Relaxed crystal structures

Dy2(CN2)NCl (Cmmm), relaxed in r2SCAN+rVV10:
{"group": "Cmmm", "cell": {"a": 9.05, "b": 12.923, "c": 3.667}, "sites": [["Dy", "4g", 0.2129, 0, 0], ["Dy", "4j", 0, 0.3674, 0.5], ["C", "4e", 0.25, 0.25, 0], ["N", "4h", 0.3432, 0, 0.5], ["N", "8p", 0.1688, 0.3256, 0], ["Cl", "4j", 0, 0.1232, 0.5]]}

Ba3Co(CN)3 (P63/m), relaxed in r2SCAN+rVV10:
{"group": "P6_3/m", "cell": {"a": 9.028, "c": 5.746}, "sites": [["Ba", "6h", 0.3774, 0.0691, 0.25], ["Co", "2c", "1/3", "2/3", 0.25], ["C", "6h", 0.1558, 0.6947, 0.25], ["N", "6h", 0.0314, 0.7168, 0.25]]}
